Relaxed point defects in CsNa2AuS2 (Pnnm)

Each is one defect in a periodic cell, named by the atoms that it adds and removes. Nearby atoms may have rearranged, and its site needn't be the most stable one. Unless it was free, the lattice is the bulk crystal's, which may come from another functional.

Y in place of one Na atom (Au8Cs8Na15S16Y, charge +2), relaxed in HSE06:
48
Lattice="7.0413 0 9.5941 -7.0413 0 9.5941 7.0413 -10.4846 0" pbc="T T T"
Na 6.571 -7.69 2.366
Cs 3.439 -5.268 2.39
Na 0.27 -3.017 2.461
S 5.661 -7.093 4.748
Na 3.697 -1.949 4.705
Na 3.228 -8.266 4.849
Au 0.043 -5.28 4.858
S 1.403 -3.419 4.867
Cs -0.002 -0.049 4.904
Cs 3.864 -4.937 6.667
S 9.053 -8.661 7.146
Au 10.522 -10.425 7.175
Na 6.726 -7.392 7.178
S 4.965 -1.687 7.153
Na 0.276 -3.28 7.327
S -2.053 -1.709 7.271
Au 3.626 -10.338 7.409
S 2.188 -8.513 7.429
Cs 6.926 -10.313 9.594
Na 10.143 -8.425 9.595
Y 2.841 -7.197 9.595
S -1.667 -7.089 9.59
S 5.428 -7 9.593
Au 0.105 -5.694 9.594
Au 6.859 -5.189 9.592
S 2.082 -4.525 9.598
S 8.365 -3.48 9.593
Na 3.92 -2.315 9.592
Na -3.372 -2.163 9.589
Cs 7.024 -0.109 9.59
Au 3.623 -10.342 11.778
S 2.187 -8.515 11.762
Na 0.277 -3.283 11.862
S -2.057 -1.714 11.909
Au 10.524 -10.423 12.012
S 9.054 -8.661 12.047
Na 6.728 -7.39 12.006
S 4.969 -1.684 12.029
Cs 3.869 -4.934 12.521
Na 3.224 -8.264 14.342
Au 0.046 -5.278 14.329
S 1.407 -3.417 14.321
Cs -0.008 -0.05 14.282
S 5.661 -7.098 14.435
Na 3.699 -1.946 14.478
Na 0.266 -3.02 16.724
Na 6.577 -7.683 16.816
Cs 3.44 -5.267 16.795

Y in place of one Na atom (Au8Cs8Na15S16Y, charge +1, atomic moments summing to 0.5 μB), relaxed in HSE06:
48
Lattice="7.0413 0 9.5941 -7.0413 0 9.5941 7.0413 -10.4846 0" pbc="T T T"
Na 6.723 -7.383 2.416
Cs 3.533 -5.25 2.412
Na 3.26 -8.327 4.811
S 5.582 -7.024 4.821
Au 7.041 -5.244 4.815
S 1.445 -3.453 4.799
Na 3.772 -2.126 4.802
Cs -0.001 -0.032 4.814
Cs 3.558 -5.068 7.101
Au 10.565 -10.473 7.188
S 9.103 -8.703 7.178
Na 6.773 -7.448 7.176
Na 0.261 -3.122 7.211
Na 7.327 -3.063 7.183
S -2.067 -1.784 7.17
S 4.989 -1.76 7.193
Au 3.579 -10.459 7.339
S 2.095 -8.647 7.296
Y 3.26 -8.317 9.59
Na 10.273 -8.3 9.595
S -1.431 -7.063 9.593
S 5.51 -7.057 9.591
Au 0.067 -5.316 9.592
Au 6.993 -5.285 9.592
S 1.489 -3.51 9.594
S 8.463 -3.545 9.594
Na -3.263 -2.148 9.594
Na 3.777 -2.144 9.593
Cs 0.068 -0.117 9.596
Cs 6.901 -0.055 9.593
Au 3.588 -10.452 11.843
S 2.105 -8.637 11.89
Au 10.564 -10.471 11.999
S 9.101 -8.701 12.013
Na 6.771 -7.446 12.01
Na 0.262 -3.123 11.979
Na 7.326 -3.062 12.004
S -2.067 -1.783 12.018
S 4.988 -1.757 11.993
Cs 3.561 -5.068 12.079
Na 3.258 -8.321 14.379
S 5.58 -7.018 14.363
Au 7.035 -5.236 14.372
S 1.449 -3.459 14.39
Na 3.774 -2.13 14.384
Cs -0.006 -0.03 14.372
Na 6.718 -7.383 16.769
Cs 3.532 -5.251 16.779

Y in place of one Na atom (Au8Cs8Na15S16Y), relaxed in HSE06:
48
Lattice="7.0413 0 9.5941 -7.0413 0 9.5941 7.0413 -10.4846 0" pbc="T T T"
Cs 0.172 -0.12 0.153
Na 6.513 -7.216 2.393
Cs 3.433 -5.242 2.535
Cs 7.051 -10.411 4.759
S 1.423 -3.45 4.817
Na 3.782 -2.129 4.79
S 5.509 -6.969 4.901
Au 6.997 -5.205 4.893
Na 3.234 -8.393 4.959
S 9.112 -8.657 7.139
Cs 3.561 -5.063 7.12
S -1.995 -1.771 7.125
Au 10.593 -10.413 7.182
Na 6.715 -7.465 7.243
Na 0.283 -3.112 7.213
S 5.027 -1.687 7.207
S 2.1 -8.654 7.44
Au -3.435 -0.006 7.573
S -1.62 -6.811 9.54
Au -0.004 -5.182 9.543
Na -2.842 -2.762 9.525
Na 10.248 -8.271 9.599
S 5.461 -6.921 9.624
Au 7.009 -5.213 9.614
S 1.576 -3.51 9.59
S 8.549 -3.535 9.605
Na 3.867 -2.129 9.607
Cs 0.172 -0.17 9.551
Y 3.189 -8.206 9.787
Au -3.019 -0.168 10.707
Au 10.606 -10.435 12.019
S 1.893 -8.166 11.966
Na 6.73 -7.507 11.972
Na 0.276 -3.205 11.986
Na 7.336 -3.095 12.01
S 5.02 -1.73 12.025
S 9.134 -8.677 12.062
S -2.052 -2.005 12.052
Cs 3.574 -5.032 12.177
Na 3.231 -8.32 14.256
Cs -0.064 -0.088 14.281
S 5.637 -7.093 14.387
Au 7.055 -5.277 14.392
S 1.439 -3.436 14.428
Na 3.728 -2.014 14.434
Cs 3.463 -5.306 16.628
Na 6.685 -7.48 16.846
Na 0.318 -3.009 16.823

Ti in place of one Na atom (Au8Cs8Na15S16Ti, charge +3), loosely relaxed in r2SCAN+rVV10:
48
Lattice="7.0413 0 9.5941 -7.0413 0 9.5941 7.0413 -10.4846 0" pbc="T T T"
Cs 3.475 -5.336 2.481
Na 3.289 -8.313 4.843
S 5.626 -7.08 4.792
Au 7.031 -5.254 4.805
S 1.394 -3.435 4.805
Na 3.715 -2.129 4.83
Cs -0.012 -0.04 4.81
S 9.106 -8.692 7.135
Na 6.819 -7.42 7.126
Cs 3.556 -5.034 7.13
Au 10.568 -10.461 7.159
Na -0.284 -7.261 7.223
Na 0.199 -3.176 7.216
Na 7.231 -3.16 7.173
S -2.158 -1.703 7.24
S 4.994 -1.742 7.184
Au 3.682 -10.324 7.57
S 2.32 -8.419 7.71
Cs 13.898 -10.434 9.588
Ti 3.605 -8.548 9.586
Na 10.286 -8.345 9.595
S 5.382 -7.209 9.593
S -1.492 -6.998 9.593
Au 6.877 -5.454 9.593
Au -0.028 -5.223 9.594
S 8.344 -3.75 9.594
S 1.46 -3.471 9.595
Na -3.316 -2.466 9.594
Na 3.768 -2.09 9.594
Cs 0.289 -0.155 9.595
S 2.322 -8.411 11.466
Au 3.68 -10.318 11.614
S -2.165 -1.696 11.946
Au 10.571 -10.456 12.031
Na -0.278 -7.264 11.96
Na 0.193 -3.175 11.972
Na 7.231 -3.158 12.016
S 4.997 -1.736 12.003
S 9.105 -8.69 12.057
Na 6.819 -7.417 12.062
Cs 3.555 -5.028 12.056
Na 3.281 -8.309 14.347
S 5.614 -7.075 14.392
Au 7.026 -5.252 14.379
S 1.392 -3.431 14.382
Na 3.717 -2.134 14.356
Cs -0.011 -0.035 14.384
Cs 3.471 -5.334 16.709

Ti in place of one Na atom (Au8Cs8Na15S16Ti, charge +1), loosely relaxed in r2SCAN+rVV10:
48
Lattice="7.0413 0 9.5941 -7.0413 0 9.5941 7.0413 -10.4846 0" pbc="T T T"
Cs 3.455 -5.326 2.61
S 5.659 -7.187 4.734
Au 7.049 -5.347 4.768
S 1.375 -3.452 4.818
Na 3.66 -2.027 4.819
Cs -0.104 -0.116 4.948
Na 3.24 -8.35 5.036
S 9.123 -8.691 7.106
Cs 3.61 -4.964 7.114
Au 10.61 -10.433 7.16
Na 6.727 -7.541 7.154
Na 0.131 -3.225 7.228
Na 7.269 -3.204 7.157
S -2.212 -1.941 7.179
S 5.042 -1.715 7.187
Na -0.41 -7.199 7.268
S 2.118 -8.06 7.575
Au -2.965 -0.072 8.473
Ti 3.409 -8.313 9.385
S 5.419 -7.151 9.545
Cs -6.873 -0.111 9.491
Na 10.244 -8.3 9.615
S -1.641 -6.81 9.632
Au 6.91 -5.378 9.562
Au -0.082 -5.12 9.633
S 8.409 -3.676 9.599
S 1.5 -3.441 9.6
Na 3.777 -2.005 9.59
Na -3.016 -2.755 9.677
Cs 0.264 -0.135 9.698
S 2.327 -8.488 11.43
Au 3.681 -10.42 11.514
Na -0.256 -7.391 11.865
Au 10.586 -10.412 12.05
Na 6.72 -7.488 11.994
Cs 3.557 -5.086 11.983
Na 0.169 -3.192 11.976
Na 7.253 -3.145 12.004
S 5.022 -1.687 11.978
S 9.112 -8.651 12.134
S -2.106 -1.788 12.069
Na 3.246 -8.429 14.2
S 1.388 -3.495 14.347
S 5.554 -7.076 14.36
Au 6.987 -5.265 14.352
Na 3.708 -2.142 14.355
Cs -0.023 -0.02 14.386
Cs 3.41 -5.316 16.638

Ti in place of one Na atom (Au8Cs8Na15S16Ti, charge -1), loosely relaxed in r2SCAN+rVV10:
48
Lattice="7.0413 0 9.5941 -7.0413 0 9.5941 7.0413 -10.4846 0" pbc="T T T"
Na 6.613 -7.647 2.29
Cs 3.561 -5.249 2.619
S 5.716 -7.143 4.824
Au 7.068 -5.273 4.811
S 1.387 -3.397 4.759
Na 3.709 -2.049 4.823
Na 3.252 -8.278 4.977
Cs -0.022 -0.039 5.008
Au 10.629 -10.342 7.12
S 9.148 -8.571 7.076
S -2.093 -1.966 7.094
S 5.041 -1.638 7.148
Cs 3.504 -5.076 7.176
Na 0.228 -3.196 7.203
Na 6.841 -7.17 7.34
S 2.006 -8.236 7.446
Na 7.279 -3.329 7.387
Au -3.07 -0.251 8.468
Ti 3.208 -8.526 9.364
S 5.18 -7.499 9.457
Na 10.241 -8.192 9.579
S -1.573 -6.82 9.611
Au -0.059 -5.089 9.64
S 8.746 -3.983 9.625
S 1.461 -3.345 9.628
Au 5.911 -4.649 9.676
Na -2.916 -2.8 9.686
Na 4.059 -2.345 9.65
Cs 0.192 -0.043 9.677
S 2.16 -8.65 11.482
Au -3.418 -0.022 11.548
Na 6.818 -6.988 11.65
Na 7.272 -3.212 11.822
Cs 3.346 -5.285 11.946
Au 10.628 -10.215 12.05
Na 0.232 -3.147 12.031
S 5.116 -1.44 12.032
S 9.07 -8.508 12.079
S -2.014 -1.765 12.108
Na 3.326 -8.47 14.154
S 5.624 -7.06 14.193
Au 7.021 -5.226 14.29
Na 3.772 -2.148 14.295
Cs 7.083 -10.413 14.372
S 1.379 -3.401 14.445
Cs 3.523 -5.248 16.588
Na 6.576 -7.267 16.787
Cs 0.34 -0.463 19.037

Ti in place of one Na atom (Au8Cs8Na15S16Ti, charge -3), loosely relaxed in r2SCAN+rVV10:
48
Lattice="7.0413 0 9.5941 -7.0413 0 9.5941 7.0413 -10.4846 0" pbc="T T T"
Na 6.536 -7.339 2.379
Cs 3.424 -5.18 2.413
Cs 7.045 -10.466 4.643
S 1.292 -3.311 4.658
Na 3.712 -2.102 4.734
S 5.64 -7.091 4.94
Au 6.988 -5.232 4.92
Na 3.458 -8.698 5.412
S 9.26 -8.703 6.812
Cs 3.233 -5.269 6.764
S -1.975 -1.692 7.028
Au 3.565 -0.057 7.01
Na 0.172 -3.199 7.163
S 4.883 -1.957 7.204
Na 7.166 -3.382 7.421
S 1.964 -8.374 7.697
Na 6.522 -7.548 7.692
Au 4.674 -9.907 8.116
Cs 13.929 -10.446 9.572
Ti 3.464 -8.156 9.626
Na 9.835 -8.007 9.59
S -1.737 -6.983 9.591
S 4.664 -6.212 9.591
Au 7.979 -5.82 9.589
Au -0.168 -5.285 9.596
S 1.413 -3.611 9.593
Na 4.073 -3.066 9.574
S 8.613 -3.093 9.588
Na -3.082 -1.919 9.582
Cs 0.659 -0.282 9.601
Au 4.714 -9.886 11.156
S 1.906 -8.335 11.494
Na 6.515 -7.515 11.53
Na 7.177 -3.346 11.761
S 4.872 -1.943 11.94
Na 0.182 -3.233 12.033
S -1.967 -1.75 12.102
Au 3.57 -0.035 12.163
S 9.269 -8.679 12.384
Cs 3.24 -5.254 12.422
Na 3.459 -8.674 13.749
S 5.649 -7.064 14.282
Au 6.983 -5.197 14.291
Na 3.7 -2.1 14.409
Cs 7.019 -10.464 14.507
S 1.295 -3.342 14.539
Na 6.603 -7.312 16.825
Cs 3.447 -5.168 16.79

Ti in place of one Na atom (Au8Cs8Na15S16Ti, charge -2, atomic moments summing to 0.7 μB), loosely relaxed in r2SCAN+rVV10:
48
Lattice="7.0413 0 9.5941 -7.0413 0 9.5941 7.0413 -10.4846 0" pbc="T T T"
Na 6.65 -7.656 2.313
Cs 3.623 -5.213 2.626
S 1.411 -3.407 4.724
S 5.722 -7.134 4.844
Au 7.07 -5.26 4.824
Na 3.68 -1.954 4.772
Cs -0.02 -0.062 5.031
Na 3.259 -8.315 5.063
S -2.021 -2.119 7.024
Au 10.639 -10.34 7.124
S 9.159 -8.57 7.099
S 5.032 -1.65 7.121
Cs 3.548 -5.124 7.181
Na 0.295 -3.276 7.195
S 1.897 -8.192 7.432
Na 6.845 -7.191 7.352
Na 7.291 -3.333 7.437
Au -3.051 -0.265 8.275
Ti 3.255 -8.562 9.309
S 5.266 -7.504 9.49
Na 10.207 -8.148 9.612
S -1.564 -6.84 9.634
S 8.814 -4.03 9.632
S 1.484 -3.366 9.635
Na -2.912 -2.725 9.636
Au -0.039 -5.115 9.662
Au 5.852 -4.551 9.709
Na 4.055 -2.297 9.656
Cs 0.112 -0.051 9.67
S 2.131 -8.658 11.521
Na 6.848 -6.927 11.642
Au -3.44 -0.013 11.606
Na 7.306 -3.174 11.783
Cs 3.34 -5.348 11.92
Na 0.238 -3.147 12.027
S 5.135 -1.381 12.018
Au 10.637 -10.168 12.076
S 9.071 -8.47 12.124
S -1.993 -1.764 12.079
Na 3.306 -8.518 14.131
S 5.595 -7.04 14.168
Au 7.008 -5.213 14.277
Na 3.799 -2.158 14.262
Cs 7.085 -10.383 14.39
S 1.376 -3.383 14.457
Cs 3.523 -5.239 16.583
Na 6.507 -7.263 16.771
Cs 0.397 -0.408 19.008

Ti in place of one Na atom (Au8Cs8Na15S16Ti, atomic moments summing to 0.8 μB), loosely relaxed in r2SCAN+rVV10:
48
Lattice="7.0413 0 9.5941 -7.0413 0 9.5941 7.0413 -10.4846 0" pbc="T T T"
Cs 3.467 -5.309 2.594
S 5.675 -7.182 4.722
Au 7.058 -5.339 4.761
S 1.403 -3.457 4.816
Na 3.662 -2.008 4.808
Na 3.263 -8.364 5.036
Cs -0.093 -0.124 4.95
S 9.122 -8.678 7.124
Cs 3.625 -5.022 7.146
S -2.173 -1.979 7.14
Au 10.606 -10.426 7.16
Na 6.699 -7.558 7.173
Na 0.151 -3.241 7.228
Na 7.252 -3.218 7.18
S 5.037 -1.709 7.182
Na -0.419 -7.209 7.259
S 2.068 -8.075 7.46
Au -3.008 -0.063 8.451
Ti 3.314 -8.28 9.383
S 5.464 -7.217 9.545
Cs -6.755 -0.128 9.47
Na 10.246 -8.309 9.626
S -1.639 -6.81 9.637
Au 6.807 -5.309 9.606
Au -0.067 -5.13 9.64
S 8.416 -3.657 9.6
S 1.509 -3.442 9.604
Na -3.054 -2.662 9.649
Na 3.806 -2.034 9.589
Cs 0.177 -0.116 9.682
S 2.319 -8.49 11.546
Au 3.673 -10.422 11.593
Na -0.228 -7.425 11.857
Na 6.724 -7.445 11.969
Cs 3.569 -5.113 11.965
Na 0.184 -3.182 11.975
Na 7.259 -3.17 11.993
S 5.038 -1.68 11.973
Au 10.59 -10.414 12.051
S 9.113 -8.652 12.135
S -2.097 -1.816 12.063
Na 3.248 -8.442 14.208
Na 3.731 -2.172 14.342
Cs 7.008 -10.476 14.386
S 5.541 -7.047 14.35
Au 6.991 -5.252 14.352
S 1.387 -3.481 14.357
Cs 3.41 -5.289 16.66

Ti in place of one Na atom (Au8Cs8Na15S16Ti, charge +2, atomic moments summing to 0.8 μB), loosely relaxed in r2SCAN+rVV10:
48
Lattice="7.0413 0 9.5941 -7.0413 0 9.5941 7.0413 -10.4846 0" pbc="T T T"
Cs 3.496 -5.316 2.478
S 5.63 -7.088 4.78
Au 7.048 -5.271 4.797
S 1.408 -3.45 4.81
Na 3.724 -2.126 4.822
Cs -0.004 -0.048 4.808
Na 3.299 -8.357 4.869
S 9.112 -8.7 7.126
Na 6.796 -7.45 7.14
Au 10.576 -10.465 7.163
Na -0.249 -7.296 7.234
Cs 3.566 -5.061 7.155
Na 0.19 -3.165 7.213
Na 7.258 -3.154 7.176
S 4.997 -1.753 7.195
S -2.134 -1.748 7.197
Au 3.656 -10.366 7.51
S 2.293 -8.473 7.616
Cs 13.95 -10.459 9.592
Ti 3.503 -8.378 9.591
Na 10.262 -8.331 9.596
S 5.469 -7.208 9.592
S -1.495 -7.002 9.593
Au 6.937 -5.418 9.591
Au -0.03 -5.225 9.594
S 8.396 -3.688 9.592
S 1.453 -3.464 9.595
Na -3.284 -2.353 9.594
Na 3.739 -2.059 9.595
Cs 0.169 -0.125 9.595
S 2.296 -8.47 11.566
Au 3.657 -10.364 11.673
Au 10.575 -10.462 12.026
Na 6.794 -7.448 12.046
Na -0.249 -7.298 11.95
Cs 3.566 -5.059 12.028
Na 0.188 -3.165 11.976
Na 7.26 -3.151 12.007
S -2.136 -1.748 11.991
S 4.998 -1.748 11.993
S 9.108 -8.698 12.065
Na 3.295 -8.356 14.317
S 5.625 -7.086 14.405
Au 7.042 -5.27 14.388
S 1.41 -3.449 14.376
Na 3.727 -2.128 14.365
Cs -0.006 -0.047 14.38
Cs 3.494 -5.316 16.711

Ti in place of one Na atom (Au8Cs8Na15S16Ti, charge +3), relaxed in HSE06:
48
Lattice="7.0413 0 9.5941 -7.0413 0 9.5941 7.0413 -10.4846 0" pbc="T T T"
Cs 3.474 -5.352 2.482
Na 3.269 -8.272 4.829
S 5.622 -7.07 4.788
Au 7.035 -5.254 4.798
S 1.401 -3.439 4.809
Na 3.746 -2.15 4.822
Cs -0.025 -0.062 4.823
S 9.102 -8.7 7.135
Na 6.795 -7.465 7.114
Cs 3.548 -5.005 7.122
Au 10.573 -10.457 7.161
Na -0.329 -7.303 7.227
Na 0.233 -3.121 7.218
Na 7.27 -3.118 7.175
S -2.155 -1.693 7.246
S 5.001 -1.733 7.183
Au 3.674 -10.322 7.569
S 2.329 -8.415 7.737
Cs 13.866 -10.456 9.591
Ti 3.604 -8.534 9.59
Na 10.256 -8.286 9.596
S 5.363 -7.218 9.59
S -1.5 -6.983 9.59
Au 6.868 -5.463 9.592
Au -0.026 -5.222 9.594
S 8.342 -3.76 9.595
S 1.467 -3.478 9.597
Na -3.279 -2.517 9.593
Na 3.788 -2.125 9.593
Cs 0.299 -0.177 9.596
S 2.331 -8.409 11.443
Au 3.673 -10.317 11.615
S -2.159 -1.691 11.941
Au 10.572 -10.453 12.029
Na -0.327 -7.306 11.953
Na 0.229 -3.121 11.973
Na 7.271 -3.116 12.014
S 5.002 -1.727 12.003
S 9.1 -8.697 12.058
Na 6.793 -7.463 12.071
Cs 3.547 -5.003 12.063
Na 3.261 -8.268 14.361
S 5.613 -7.067 14.393
Au 7.029 -5.252 14.387
S 1.401 -3.436 14.381
Na 3.749 -2.153 14.363
Cs -0.025 -0.059 14.366
Cs 3.471 -5.35 16.707

Ti in place of one Na atom (Au8Cs8Na15S16Ti, charge +2, atomic moments summing to 0.8 μB), loosely relaxed in HSE06:
48
Lattice="7.0413 0 9.5941 -7.0413 0 9.5941 7.0413 -10.4846 0" pbc="T T T"
Cs 3.497 -5.323 2.469
S 5.627 -7.087 4.778
Au 7.047 -5.272 4.795
S 1.419 -3.457 4.813
Na 3.761 -2.155 4.822
Cs -0.019 -0.071 4.812
Na 3.272 -8.313 4.865
S 9.11 -8.695 7.127
Na 6.766 -7.491 7.137
Cs 3.553 -5.028 7.145
Au 10.576 -10.463 7.166
Na -0.287 -7.336 7.235
Na 0.224 -3.117 7.214
Na 7.295 -3.115 7.178
S -2.127 -1.731 7.199
S 5.009 -1.743 7.196
Au 3.649 -10.359 7.492
S 2.3 -8.464 7.63
Ti 3.503 -8.375 9.592
Na 10.24 -8.285 9.596
S 5.448 -7.217 9.59
S -1.498 -6.998 9.591
Au 6.919 -5.417 9.592
Au -0.028 -5.228 9.593
S 8.397 -3.692 9.594
S 1.46 -3.477 9.595
Na -3.25 -2.398 9.592
Na 3.768 -2.105 9.593
Cs 0.166 -0.151 9.595
Cs 6.874 -0.013 9.591
S 2.303 -8.46 11.555
Au 3.65 -10.357 11.693
Na -0.286 -7.338 11.947
Au 10.576 -10.459 12.022
Na 6.764 -7.489 12.047
Cs 3.554 -5.027 12.039
Na 0.223 -3.117 11.977
Na 7.295 -3.113 12.009
S -2.13 -1.733 11.986
S 5.009 -1.738 11.989
S 9.107 -8.694 12.065
Na 3.267 -8.309 14.324
S 5.622 -7.085 14.404
Au 7.042 -5.27 14.39
S 1.422 -3.457 14.377
Na 3.764 -2.157 14.364
Cs -0.02 -0.069 14.377
Cs 3.497 -5.324 16.719

Ti in place of one Na atom (Au8Cs8Na15S16Ti, charge +1), loosely relaxed in HSE06:
48
Lattice="7.0413 0 9.5941 -7.0413 0 9.5941 7.0413 -10.4846 0" pbc="T T T"
Cs 3.458 -5.35 2.603
S 5.663 -7.182 4.732
Au 7.052 -5.345 4.767
S 1.377 -3.456 4.825
Na 3.689 -2.06 4.819
Cs -0.124 -0.145 4.94
Na 3.228 -8.312 5.038
S 9.124 -8.685 7.106
Cs 3.595 -4.957 7.116
Au 10.612 -10.428 7.163
Na 6.7 -7.583 7.152
Na 0.151 -3.173 7.237
Na 7.31 -3.152 7.165
S -2.204 -1.901 7.184
S 5.048 -1.704 7.187
Na -0.424 -7.248 7.269
S 2.13 -8.083 7.587
Au -2.961 -0.038 8.419
Ti 3.395 -8.312 9.396
S 5.407 -7.171 9.542
Na 10.216 -8.253 9.621
S -1.642 -6.802 9.626
Au 6.896 -5.384 9.558
Au -0.077 -5.12 9.634
S 8.417 -3.693 9.601
S 1.503 -3.444 9.602
Na 3.812 -2.053 9.593
Na -2.991 -2.757 9.665
Cs 0.226 -0.17 9.686
S 2.318 -8.502 11.427
Au 3.687 -10.417 11.523
Na -0.291 -7.436 11.858
Na 6.691 -7.524 11.993
Cs 3.545 -5.062 11.982
Na 0.205 -3.142 11.98
Na 7.293 -3.102 12.002
S 5.03 -1.679 11.983
Au 10.592 -10.406 12.053
S 9.11 -8.65 12.143
S -2.101 -1.777 12.066
Na 3.222 -8.385 14.199
S 5.558 -7.073 14.363
Au 6.984 -5.261 14.357
S 1.396 -3.502 14.353
Na 3.736 -2.166 14.363
Cs -0.034 -0.041 14.383
Cs 3.408 -5.318 16.644
Cs 0.144 -0.129 19.088

Ti in place of one Na atom (Au8Cs8Na15S16Ti, atomic moments summing to 0.9 μB), loosely relaxed in HSE06:
48
Lattice="7.0413 0 9.5941 -7.0413 0 9.5941 7.0413 -10.4846 0" pbc="T T T"
Cs 3.478 -5.325 2.589
S 5.678 -7.177 4.724
Au 7.062 -5.338 4.763
S 1.41 -3.464 4.819
Na 3.698 -2.048 4.809
Cs -0.11 -0.152 4.939
Na 3.247 -8.334 5.026
S 9.121 -8.68 7.123
Cs 3.602 -5.028 7.131
S -2.161 -1.963 7.144
Au 10.608 -10.424 7.165
Na 6.663 -7.609 7.177
Na 0.178 -3.195 7.233
Na 7.296 -3.165 7.176
S 5.047 -1.697 7.184
Na -0.447 -7.253 7.258
S 2.055 -8.091 7.433
Au -3.011 -0.051 8.423
Ti 3.27 -8.272 9.375
Cs -6.764 -0.129 9.47
Na 10.219 -8.263 9.627
S 5.455 -7.187 9.555
S -1.639 -6.802 9.636
Au 6.849 -5.332 9.596
Au -0.058 -5.132 9.643
S 8.408 -3.653 9.604
S 1.52 -3.45 9.607
Na -3.038 -2.67 9.646
Na 3.834 -2.067 9.59
Cs 0.128 -0.142 9.673
Au 3.67 -10.422 11.611
S 2.309 -8.497 11.561
Na -0.261 -7.469 11.857
Au 10.597 -10.409 12.047
Na 6.693 -7.497 11.974
Cs 3.554 -5.112 11.977
Na 0.219 -3.133 11.977
Na 7.295 -3.113 12
S 5.041 -1.673 11.974
S 9.11 -8.66 12.133
S -2.09 -1.809 12.067
Na 3.221 -8.395 14.211
S 5.538 -7.038 14.351
Au 6.989 -5.248 14.352
S 1.401 -3.49 14.356
Na 3.763 -2.19 14.355
Cs -0.028 -0.002 14.394
Cs 3.412 -5.286 16.662

Ti in place of one Na atom (Au8Cs8Na15S16Ti, charge -1), relaxed in HSE06:
48
Lattice="7.0413 0 9.5941 -7.0413 0 9.5941 7.0413 -10.4846 0" pbc="T T T"
Na 6.547 -7.73 2.294
Cs 3.568 -5.248 2.598
S 5.736 -7.14 4.824
S 1.397 -3.42 4.761
Na 3.743 -2.084 4.82
Na 3.258 -8.252 4.982
Cs -0.011 -0.053 5.014
Au 10.634 -10.335 7.148
S 9.144 -8.578 7.096
S -2.053 -1.936 7.094
S 5.052 -1.621 7.137
Cs 3.503 -5.106 7.222
Na 0.272 -3.163 7.21
S 1.982 -8.257 7.434
Na 6.816 -7.202 7.352
Na 7.338 -3.314 7.408
Au -3.109 -0.234 8.373
Ti 3.15 -8.546 9.354
S 5.146 -7.615 9.449
Na 10.158 -8.047 9.595
S -1.549 -6.843 9.607
Au -0.047 -5.106 9.644
S 8.819 -3.994 9.623
S 1.464 -3.359 9.633
Au 5.929 -4.605 9.688
Na -2.881 -2.776 9.666
Na 4.055 -2.328 9.661
Cs 0.166 -0.068 9.665
S 2.12 -8.697 11.475
Na 6.766 -7.023 11.643
Au -3.442 -0.034 11.605
Na 7.338 -3.191 11.806
Cs 3.343 -5.319 11.906
Au 10.637 -10.181 12.035
Na 0.278 -3.096 12.037
S 5.141 -1.385 12.036
S 9.056 -8.503 12.088
S -1.997 -1.749 12.102
Na 3.271 -8.413 14.169
S 5.602 -7.052 14.195
Au 7.007 -5.227 14.297
Na 3.818 -2.148 14.295
Cs 7.071 -10.413 14.361
Au 0.054 -5.281 14.402
S 1.411 -3.415 14.445
Cs 3.54 -5.219 16.609
Na 6.534 -7.335 16.776
Cs 0.281 -0.427 19.029

Ti in place of one Na atom (Au8Cs8Na15S16Ti, charge -2, atomic moments summing to 0.8 μB), loosely relaxed in HSE06:
48
Lattice="7.0413 0 9.5941 -7.0413 0 9.5941 7.0413 -10.4846 0" pbc="T T T"
Na 6.473 -7.98 2.372
Cs 3.745 -5.262 2.766
S 1.444 -3.458 4.717
Na 3.722 -2.015 4.778
S 5.823 -7.164 4.911
Na 3.307 -8.287 5.088
Cs 0.01 -0.107 5.167
S -2.063 -2.157 7.015
Au 10.684 -10.333 7.123
S 9.232 -8.548 7.139
S 5.071 -1.651 7.093
Na 0.283 -3.294 7.195
Cs 3.568 -5.084 7.253
S 1.889 -8.102 7.369
Na 6.908 -7.158 7.459
Na 7.442 -3.329 7.516
Au -3.184 -0.352 8.25
Ti 3.195 -8.572 9.249
S 5.245 -7.577 9.53
Na 9.904 -7.374 9.629
S 8.879 -4.587 9.63
S 1.464 -3.376 9.641
Na -3.035 -2.885 9.593
S -1.501 -6.93 9.668
Au -0.039 -5.151 9.672
Au 5.891 -4.499 9.745
Na 4.066 -2.239 9.709
Cs 0.081 -0.051 9.684
S 2.114 -8.712 11.519
Na 6.894 -6.869 11.593
Na 7.497 -3.157 11.715
Au -3.531 -0.084 11.705
Cs 3.291 -5.448 11.823
Na 0.247 -3.132 12.028
S -2.063 -1.846 12.01
S 5.283 -1.209 12.025
Au 10.732 -10.047 12.068
S 9.099 -8.432 12.149
Na 3.242 -8.448 14.139
S 5.578 -7.041 14.127
Au 7.013 -5.236 14.239
Na 3.874 -2.14 14.182
Cs 7.042 -10.386 14.274
Au 0.088 -5.265 14.457
S 1.4 -3.363 14.454
Cs 3.578 -5.241 16.403
Na 6.432 -7.328 16.736
Cs 0.075 -0.001 18.91

Ti in place of one Na atom (Au8Cs8Na15S16Ti, charge -3), relaxed in HSE06:
48
Lattice="7.0413 0 9.5941 -7.0413 0 9.5941 7.0413 -10.4846 0" pbc="T T T"
Na 6.542 -7.364 2.359
Cs 3.435 -5.149 2.381
Cs 7.038 -10.469 4.706
S 1.325 -3.329 4.662
Na 3.768 -2.152 4.742
S 5.625 -7.064 4.915
Au 6.998 -5.228 4.928
Na 3.438 -8.675 5.396
S 9.247 -8.746 6.812
Cs 3.204 -5.276 6.786
S -1.961 -1.656 7.035
Au 3.555 -0.092 7.037
Na 0.199 -3.127 7.151
S 4.874 -1.979 7.229
Na 7.212 -3.291 7.405
S 1.979 -8.379 7.706
Na 6.493 -7.558 7.684
Au 4.654 -9.934 8.123
Ti 3.446 -8.148 9.624
Na 9.821 -7.996 9.587
S -1.747 -6.95 9.588
S 4.605 -6.216 9.596
Au 7.964 -5.779 9.589
Au -0.186 -5.251 9.589
S 1.381 -3.569 9.588
Na 4.074 -3.117 9.582
S 8.61 -3.072 9.595
Na -3.081 -1.962 9.588
Cs 0.65 -0.283 9.614
Cs 6.96 -0.007 9.575
Au 4.676 -9.913 11.133
S 1.931 -8.362 11.488
Na 6.49 -7.54 11.524
Na 7.212 -3.267 11.784
S 4.869 -1.967 11.928
Na 0.208 -3.166 12.037
S -1.951 -1.708 12.107
Au 3.558 -0.078 12.142
S 9.253 -8.732 12.378
Cs 3.213 -5.27 12.403
Na 3.44 -8.65 13.772
S 5.633 -7.04 14.294
Au 6.993 -5.197 14.279
Na 3.761 -2.155 14.414
Cs 7.01 -10.478 14.451
S 1.328 -3.36 14.528
Na 6.598 -7.343 16.835
Cs 3.444 -5.158 16.806
